Relaxed crystal structures

Y2PBr2 (P-3m1), relaxed in r2SCAN+rVV10:
{"group": "P-3m1", "cell": {"a": 3.985, "c": 9.811}, "sites": [["Y", "2d", "1/3", "2/3", 0.1549], ["P", "1a", 0, 0, 0], ["Br", "2d", "1/3", "2/3", 0.6606]]}

Ag3PF6 (P-31m), relaxed in r2SCAN+rVV10:
{"group": "P-31m", "cell": {"a": 4.805, "c": 6.816}, "sites": [["P", "1a", 0, 0, 0], ["F", "6k", 0.2747, 0, 0.1378], ["Ag", "1b", 0, 0, 0.5], ["Ag", "2d", "1/3", "2/3", 0.5]]}

Lu2PClF (P-3m1), relaxed in r2SCAN+rVV10:
{"group": "P-3m1", "cell": {"a": 3.812, "c": 15.487}, "sites": [["Lu", "2d", "1/3", "2/3", 0.1083], ["Lu", "2d", "1/3", "2/3", 0.6985], ["P", "2c", 0, 0, 0.2043], ["F", "2d", "1/3", "2/3", 0.9594], ["Cl", "2d", "1/3", "2/3", 0.4051]]}

Sc2PCl2 (P-3m1), relaxed in rev-vdW-DF2:
{"group": "P-3m1", "cell": {"a": 3.673, "c": 9.025}, "sites": [["Sc", "2d", "1/3", "2/3", 0.1612], ["P", "1a", 0, 0, 0], ["Cl", "2d", "1/3", "2/3", 0.6665]]}

Zr2PS2 (P-3m1), relaxed in rev-vdW-DF2:
{"group": "P-3m1", "cell": {"a": 3.67, "c": 9.032}, "sites": [["Zr", "2d", "1/3", "2/3", 0.173], ["P", "1a", 0, 0, 0], ["S", "2d", "1/3", "2/3", 0.6661]]}

Lu4PNCl4 (P-3m1), relaxed in r2SCAN+rVV10:
{"group": "P-3m1", "cell": {"a": 3.628, "c": 18.276}, "sites": [["Lu", "2d", "1/3", "2/3", 0.0847], ["Lu", "2d", "1/3", "2/3", 0.5668], ["P", "1a", 0, 0, 0], ["N", "1b", 0, 0, 0.5], ["Cl", "2d", "1/3", "2/3", 0.8232], ["Cl", "2d", "1/3", "2/3", 0.3414]]}

AgPF6 (R-3), relaxed in r2SCAN+rVV10:
{"group": "R-3", "cell": {"a": 4.959, "c": 13.747}, "sites": [["P", "3a", 0, 0, 0], ["Ag", "3b", 0, 0, 0.5], ["F", "18f", 0.2931, 0.2276, 0.0678]]}

Zr4P3Cl2 (P-3m1), relaxed in rev-vdW-DF2:
{"group": "P-3m1", "cell": {"a": 3.709, "c": 15.141}, "sites": [["P", "1a", 0, 0, 0], ["Zr", "2d", "1/3", "2/3", 0.1074], ["P", "2d", "1/3", "2/3", 0.7979], ["Zr", "2c", 0, 0, 0.2927], ["Cl", "2d", "1/3", "2/3", 0.4038]]}

Y2PI2 (P-3m1), relaxed in rev-vdW-DF2:
{"group": "P-3m1", "cell": {"a": 4.07, "c": 10.485}, "sites": [["Y", "2d", "1/3", "2/3", 0.1409], ["P", "1a", 0, 0, 0], ["I", "2d", "1/3", "2/3", 0.6641]]}
